Relaxed surfaces of GeY5S4 (I4/m)

Miller indices refer to the conventional cell with roughly a = 8.8 Å, c = 5.5 Å. A slab's termination, or an adsorbate's site, needn't be the most stable one. Unless it was free, the lattice is the bulk crystal's, which may come from another functional.

A (001) slab (4 Ge, 16 S and 20 Y atoms), relaxed in PBEsol:
40
Lattice="8.7541 0 0 0 8.7541 0 0 0 23.6062" pbc="T T F"
Ge 0 0 7.384
S 5.243 1.756 7.585
S 1.756 3.511 7.585
S 6.998 5.243 7.585
S 3.511 6.998 7.585
Y 2.62 0.881 7.82
Y 7.873 2.62 7.82
Y 4.377 4.377 7.792
Y 0.881 6.134 7.82
Y 6.134 7.873 7.82
Y 0 0 10.36
S 2.632 0.878 10.436
S 7.876 2.632 10.436
S 0.878 6.122 10.436
S 6.122 7.876 10.436
Y 5.272 1.729 10.454
Y 1.729 3.482 10.454
Ge 4.377 4.377 10.468
Y 7.025 5.272 10.454
Y 3.482 7.025 10.454
Ge 0 0 13.138
Y 2.648 0.895 13.152
S 5.255 1.745 13.17
Y 7.859 2.648 13.152
S 1.745 3.499 13.17
Y 4.377 4.377 13.247
S 7.009 5.255 13.17
Y 0.895 6.106 13.152
S 3.499 7.009 13.17
Y 6.106 7.859 13.152
Y 0 0 15.814
Y 5.258 1.757 15.787
Y 1.757 3.496 15.787
Y 6.997 5.258 15.787
Y 3.496 6.997 15.787
S 2.621 0.866 16.021
S 7.888 2.621 16.021
S 0.866 6.133 16.021
S 6.133 7.888 16.021
Ge 4.377 4.377 16.222

A (130) slab (4 Ge, 16 S and 20 Y atoms), relaxed in PBEsol:
40
Lattice="5.5374 0 0 2.7687 13.8414 0 0 0 23.6402" pbc="T T F"
Ge 2.769 11.083 7.426
S 2.769 0.026 7.634
S 5.537 2.796 7.553
S 2.769 5.531 7.575
S 5.537 8.247 7.588
Y 2.769 2.761 7.786
Y 2.769 8.306 7.815
Y 5.537 11.073 7.782
Y 5.537 0.018 7.868
Y 5.537 5.531 7.899
S 2.769 8.315 10.438
Y 5.537 8.307 10.402
Y 2.769 11.071 10.419
S 5.537 11.07 10.431
Ge 2.769 2.769 10.454
Y 5.537 2.768 10.475
Y 2.769 5.567 10.464
S 5.537 5.551 10.484
S 2.769 13.823 10.504
Y 5.537 13.818 10.478
S 2.769 11.091 13.137
Y 0 0.003 13.222
S 2.769 0.003 13.209
Y 2.769 2.766 13.238
S 5.537 2.758 13.202
S 2.769 5.522 13.156
Y 5.537 5.506 13.176
Y 2.769 8.306 13.165
Ge 5.537 8.304 13.186
Y 5.537 11.097 13.163
Y 2.769 5.542 15.742
Y 5.537 2.767 15.825
Y 2.769 11.056 15.773
Y 2.769 0 15.858
Y 5.537 8.312 15.854
S 5.537 11.047 16.006
S 2.769 2.826 16.053
S 5.537 5.542 16.065
S 2.769 8.277 16.087
Ge 2.769 13.832 16.214

A (110) slab (3 Ge, 12 S and 15 Y atoms), relaxed in PBEsol:
30
Lattice="5.5374 0 0 2.7687 6.1901 0 0 0 32.6624" pbc="T T F"
S 2.769 4.825 7.568
Y 5.537 4.763 7.827
S 5.537 2.424 8.885
Y 2.769 2.572 9.068
Y 2.769 6.183 10.114
Ge 5.537 6.179 10.097
S 2.769 3.707 11.433
Y 5.537 3.693 11.408
Y 2.769 1.22 12.63
S 5.537 1.222 12.613
Y 2.769 4.943 13.839
S 5.537 4.953 13.861
S 2.769 2.49 15.096
Y 5.537 2.481 15.059
Ge 0 0 16.331
Y 2.769 0 16.331
Y 2.769 3.709 17.603
S 5.537 3.7 17.566
S 2.769 1.237 18.801
Y 5.537 1.247 18.824
S 2.769 4.968 20.05
Y 5.537 4.97 20.033
S 5.537 2.483 21.229
Y 2.769 2.497 21.255
Y 5.537 0.007 22.548
Ge 2.769 0.011 22.566
Y 5.537 3.618 23.594
S 2.769 3.767 23.777
Y 2.769 1.427 24.835
S 5.537 1.365 25.094
